Relaxed structures: Fd-3m Si(111) on R-3 MgTiO3(0001)

7 cells of Si(111) on 4 of MgTiO3(0001), with [3-1-2] along [1-210]; the film is strained by −0.7% and −0.7% in the plane and +0.4% along its normal. The learned potential PET-MAD placed the film on the substrate, for up to three pairs of terminations. DFT then relaxed up to 6 Å on each side of the interface, with the rest of the substrate held and the rest of the film rigid, and the same atoms of each slab alone.

The interface (H7Mg32O96Si112Ti32), relaxed in r2SCAN+rVV10:
279
Lattice="10.0892 0 0 -5.0446 8.7375 0 0 0 57.6" pbc="T T F"
Mg 2.519 4.367 6.923
Mg 7.564 4.367 6.923
Mg -0.003 8.736 6.923
Mg 5.042 8.736 6.923
O 1.862 0.048 7.253
O 6.906 0.048 7.253
O 4.069 1.589 7.252
O 9.113 1.589 7.252
O 1.63 2.729 7.255
O 6.675 2.729 7.255
O -0.661 4.417 7.253
O 4.384 4.417 7.253
O 1.546 5.957 7.252
O 6.591 5.957 7.252
O -0.892 7.098 7.255
O 4.152 7.098 7.255
Ti -0.003 2.912 8.077
Ti 5.041 2.912 8.077
Ti -2.526 7.28 8.077
Ti 2.519 7.28 8.077
Ti 2.519 1.456 8.586
Ti 7.564 1.456 8.586
Ti -0.003 5.825 8.586
Ti 5.042 5.825 8.586
O -1.569 2.838 9.45
O 3.476 2.838 9.45
O 0.72 4.308 9.45
O 5.764 4.308 9.45
O -4.091 7.207 9.45
O 0.954 7.207 9.45
O -1.803 8.677 9.45
O 3.242 8.677 9.45
O 0.847 1.59 9.451
O 5.892 1.59 9.451
O -1.675 5.959 9.451
O 3.37 5.959 9.451
Mg 0 0.001 10.402
Mg 5.044 0.001 10.402
Mg -2.523 4.369 10.402
Mg 2.522 4.369 10.402
Mg 0 2.913 10.943
Mg 5.044 2.913 10.943
Mg -2.523 7.282 10.943
Mg 2.522 7.282 10.943
O 1.538 0.084 11.867
O 6.583 0.084 11.867
O 4.203 1.29 11.867
O 9.247 1.29 11.867
O 1.826 2.995 11.867
O 6.87 2.995 11.867
O -0.984 4.453 11.867
O 4.061 4.453 11.867
O 1.681 5.659 11.867
O 6.725 5.659 11.867
O -0.697 7.363 11.867
O 4.348 7.363 11.867
Ti 2.522 1.456 12.669
Ti 7.567 1.456 12.669
Ti 0 5.825 12.669
Ti 5.045 5.825 12.669
Ti 0 0 13.283
Ti 5.045 0 13.283
Ti -2.522 4.369 13.283
Ti 2.522 4.369 13.283
O 3.364 0.166 14.085
O 8.409 0.166 14.085
O 0.984 1.372 14.085
O 6.029 1.372 14.085
O 3.219 2.83 14.085
O 8.264 2.83 14.085
O 0.842 4.535 14.085
O 5.886 4.535 14.085
O -1.538 5.741 14.085
O 3.506 5.741 14.085
O 0.697 7.199 14.085
O 5.741 7.199 14.085
Mg 0 2.913 14.981
Mg 5.045 2.913 14.981
Mg -2.522 7.281 14.981
Mg 2.522 7.281 14.981
Mg 2.522 1.456 15.572
Mg 7.567 1.456 15.572
Mg 0 5.825 15.572
Mg 5.045 5.825 15.572
O -0.697 1.538 16.468
O 4.348 1.538 16.468
O 1.538 2.996 16.468
O 6.583 2.996 16.468
O -0.842 4.203 16.468
O 4.203 4.203 16.468
O -3.219 5.907 16.468
O 1.826 5.907 16.468
O -0.984 7.365 16.468
O 4.061 7.365 16.468
O -3.364 8.572 16.468
O 1.681 8.572 16.468
Ti 0 0 17.271
Ti 5.045 0 17.271
Ti -2.522 4.369 17.271
Ti 2.522 4.369 17.271
Ti 0 2.913 17.884
Ti 5.045 2.913 17.884
Ti -2.522 7.281 17.884
Ti 2.522 7.281 17.884
O 0.697 1.374 18.687
O 5.741 1.374 18.687
O -1.68 3.078 18.687
O 3.364 3.078 18.687
O 0.984 4.285 18.687
O 6.029 4.285 18.687
O -1.826 5.743 18.687
O 3.219 5.743 18.687
O -4.203 7.447 18.687
O 0.842 7.447 18.687
O -1.538 8.654 18.687
O 3.506 8.654 18.687
Mg 0.015 5.817 19.548
Mg 2.513 1.452 19.592
Mg 7.568 1.457 19.606
Mg 5.078 5.803 19.58
Mg 5.087 0.043 20.145
Mg -0.01 0.019 20.155
Mg 2.498 4.346 20.194
Mg 7.543 4.36 20.202
O -0.697 4.422 21.038
O -0.806 7.144 20.951
O 6.886 0.041 21.084
O 1.777 0.058 21.054
O 9.078 1.507 21.096
O 4.049 1.553 21.073
O 1.627 2.735 21.082
O 6.638 2.748 21.086
O 4.324 4.493 21.125
O 1.568 5.929 21.065
O 6.549 5.947 21.164
O 4.38 7.392 21.537
Ti -2.363 7.298 21.802
Ti 5.017 2.824 22.038
Ti -0.066 2.881 21.975
Ti 2.438 7.272 22.085
Ti 2.44 1.463 22.447
Ti 0.006 5.745 22.41
Ti 7.501 1.434 22.479
Ti 4.943 5.671 22.485
O -1.681 6.015 23.12
O 8.459 2.808 23.199
O 3.297 5.857 23.211
O 0.903 7.16 23.22
O -1.94 8.62 23.163
O 0.794 1.531 23.256
O 5.813 1.561 23.263
O 3.399 2.786 23.297
O 0.624 4.277 23.256
O 5.742 4.289 23.337
Mg 4.947 8.554 23.282
O 3.041 8.721 23.434
Mg -2.473 4.408 23.856
Mg -0.124 8.666 23.876
Mg 2.415 4.321 23.981
O 5.648 7.002 24.285
Si 5.688 6.882 25.934
Si -1.47 4.42 26.245
Si 2.022 5.611 26.232
Si -0.756 8.043 26.282
Si 7.864 0.584 26.678
Si 1.397 1.847 26.653
Si 4.997 3.13 26.738
Si -0.811 2.352 27.041
Si 6.477 4.864 26.996
Si 3.57 7.166 26.974
Si -2.928 8.425 26.991
Si 2.785 3.621 27.132
Si 5.638 0.96 27.164
Si -0.063 6.013 27.158
Si -0.799 2.223 29.44
Si 6.373 4.775 29.393
Si 3.542 7.239 29.377
Si -2.988 8.458 29.384
Si 5.71 1.005 29.524
Si 2.816 3.458 29.504
Si -0.079 5.987 29.469
Si -0.079 0.147 30.228
Si 3.511 1.364 30.231
Si 7.13 2.703 30.223
Si 0.636 3.902 30.239
Si 4.238 5.165 30.234
Si -2.247 6.401 30.235
Si 1.387 7.634 30.232
Si -0.08 0.164 32.588
Si 3.524 1.412 32.588
Si 7.127 2.661 32.588
Si 0.641 3.909 32.588
Si 4.244 5.157 32.588
Si -2.241 6.405 32.588
Si 1.362 7.654 32.588
Si 7.848 0.58 33.383
Si 1.362 1.829 33.383
Si 4.965 3.077 33.383
Si -1.52 4.325 33.383
Si 2.083 5.573 33.383
Si 5.686 6.821 33.383
Si -0.8 8.07 33.383
Si 7.848 0.58 35.736
Si 1.362 1.829 35.736
Si 4.965 3.077 35.736
Si -1.521 4.325 35.736
Si 2.082 5.573 35.736
Si 5.686 6.821 35.736
Si -0.8 8.07 35.736
Si 5.686 0.996 36.531
Si -0.8 2.245 36.531
Si 2.803 3.493 36.531
Si 6.407 4.741 36.531
Si -0.079 5.989 36.531
Si 3.524 7.238 36.531
Si -2.962 8.486 36.531
Si 5.686 0.996 38.884
Si -0.8 2.245 38.884
Si 2.803 3.493 38.884
Si 6.406 4.741 38.884
Si -0.08 5.989 38.884
Si 3.524 7.237 38.884
Si -2.962 8.486 38.884
Si -0.079 0.164 39.679
Si 3.524 1.413 39.679
Si 7.127 2.661 39.679
Si 0.641 3.909 39.679
Si 4.245 5.157 39.679
Si -2.241 6.405 39.679
Si 1.362 7.654 39.679
Si -0.08 0.164 42.032
Si 3.524 1.412 42.032
Si 7.127 2.661 42.032
Si 0.641 3.909 42.032
Si 4.244 5.157 42.032
Si -2.241 6.405 42.032
Si 1.362 7.654 42.032
Si 7.848 0.58 42.828
Si 1.362 1.829 42.828
Si 4.965 3.077 42.828
Si -1.52 4.325 42.828
Si 2.083 5.573 42.828
Si 5.686 6.821 42.828
Si -0.8 8.07 42.828
Si 7.847 0.591 45.174
Si 1.361 1.839 45.174
Si 4.964 3.087 45.174
Si -1.522 4.335 45.174
Si 2.082 5.584 45.174
Si 5.685 6.832 45.174
Si -0.801 8.08 45.174
Si 5.686 1.007 45.963
Si -0.8 2.255 45.963
Si 2.803 3.504 45.963
Si 6.407 4.752 45.963
Si -0.079 6 45.963
Si 3.524 7.248 45.963
Si -2.962 8.496 45.963
Si 5.683 1.009 48.311
Si -0.803 2.257 48.311
Si 2.8 3.505 48.311
Si 6.404 4.754 48.311
Si -0.082 6.002 48.311
Si 3.521 7.25 48.311
Si -2.965 8.498 48.311
Si -0.083 0.178 49.078
Si 3.521 1.426 49.078
Si 7.124 2.674 49.078
Si 0.638 3.923 49.078
Si 4.241 5.171 49.078
Si -2.245 6.419 49.078
Si 1.359 7.667 49.078
H -0.082 0.182 50.572
H 3.521 1.43 50.572
H 7.124 2.678 50.572
H 0.638 3.927 50.572
H 4.242 5.175 50.572
H -2.244 6.423 50.572
H 1.359 7.671 50.572

The strained slab of Fd-3m Si(111) alone (H7Si112), relaxed in r2SCAN+rVV10:
119
Lattice="10.0892 0 0 -5.0446 8.7375 0 0 0 38.4" pbc="T T F"
Si 7.905 0.537 7.156
Si 1.419 1.785 7.154
Si 5.023 3.033 7.155
Si -1.463 4.281 7.153
Si 2.141 5.53 7.155
Si 5.744 6.778 7.155
Si -0.742 8.026 7.154
Si 5.744 0.952 7.779
Si -0.742 2.201 7.779
Si 2.862 3.448 7.778
Si 6.466 4.697 7.778
Si -0.02 5.945 7.778
Si 3.583 7.193 7.779
Si -2.903 8.442 7.779
Si 5.758 0.935 10.154
Si -0.728 2.183 10.154
Si 2.875 3.432 10.153
Si 6.478 4.68 10.153
Si -0.008 5.929 10.153
Si 3.596 7.177 10.154
Si -2.89 8.425 10.153
Si -0.009 0.103 10.937
Si 3.594 1.351 10.936
Si 7.198 2.6 10.936
Si 0.711 3.848 10.936
Si 4.315 5.096 10.936
Si -2.171 6.344 10.936
Si 1.432 7.592 10.937
Si -0.015 0.103 13.298
Si 3.588 1.351 13.298
Si 7.191 2.599 13.298
Si 0.705 3.847 13.298
Si 4.309 5.096 13.298
Si -2.177 6.344 13.298
Si 1.426 7.592 13.298
Si 7.912 0.519 14.093
Si 1.426 1.767 14.093
Si 5.03 3.015 14.093
Si -1.456 4.264 14.093
Si 2.147 5.512 14.093
Si 5.75 6.76 14.093
Si -0.736 8.008 14.093
Si 7.912 0.519 16.446
Si 1.426 1.767 16.446
Si 5.029 3.015 16.446
Si -1.457 4.263 16.446
Si 2.147 5.512 16.446
Si 5.75 6.76 16.446
Si -0.736 8.008 16.446
Si 5.75 0.935 17.241
Si -0.736 2.183 17.241
Si 2.868 3.431 17.241
Si 6.471 4.68 17.241
Si -0.015 5.928 17.241
Si 3.588 7.176 17.241
Si -2.898 8.424 17.241
Si 5.75 0.935 19.594
Si -0.736 2.183 19.594
Si 2.867 3.431 19.594
Si 6.471 4.679 19.594
Si -0.015 5.928 19.594
Si 3.588 7.176 19.594
Si -2.898 8.424 19.594
Si -0.015 0.103 20.39
Si 3.588 1.351 20.39
Si 7.192 2.599 20.39
Si 0.706 3.848 20.39
Si 4.309 5.096 20.39
Si -2.177 6.344 20.39
Si 1.426 7.592 20.39
Si -0.015 0.103 22.743
Si 3.588 1.351 22.743
Si 7.191 2.599 22.743
Si 0.705 3.847 22.743
Si 4.309 5.096 22.743
Si -2.177 6.344 22.743
Si 1.426 7.592 22.743
Si 7.912 0.519 23.538
Si 1.426 1.767 23.538
Si 5.03 3.015 23.538
Si -1.456 4.264 23.538
Si 2.147 5.512 23.538
Si 5.75 6.76 23.538
Si -0.736 8.008 23.538
Si 7.911 0.529 25.884
Si 1.425 1.777 25.884
Si 5.029 3.026 25.884
Si -1.457 4.274 25.884
Si 2.146 5.522 25.884
Si 5.749 6.77 25.884
Si -0.737 8.018 25.884
Si 5.75 0.946 26.673
Si -0.736 2.194 26.673
Si 2.868 3.442 26.673
Si 6.471 4.69 26.673
Si -0.015 5.939 26.673
Si 3.588 7.187 26.673
Si -2.898 8.435 26.673
Si 5.748 0.947 29.021
Si -0.739 2.196 29.021
Si 2.865 3.444 29.021
Si 6.468 4.692 29.021
Si -0.018 5.94 29.021
Si 3.586 7.188 29.021
Si -2.9 8.437 29.021
Si -0.018 0.117 29.788
Si 3.585 1.365 29.788
Si 7.188 2.613 29.788
Si 0.702 3.861 29.788
Si 4.306 5.109 29.788
Si -2.18 6.358 29.788
Si 1.423 7.606 29.788
H -0.018 0.12 31.282
H 3.585 1.369 31.282
H 7.189 2.617 31.282
H 0.703 3.865 31.282
H 4.306 5.113 31.282
H -2.18 6.362 31.282
H 1.424 7.61 31.282
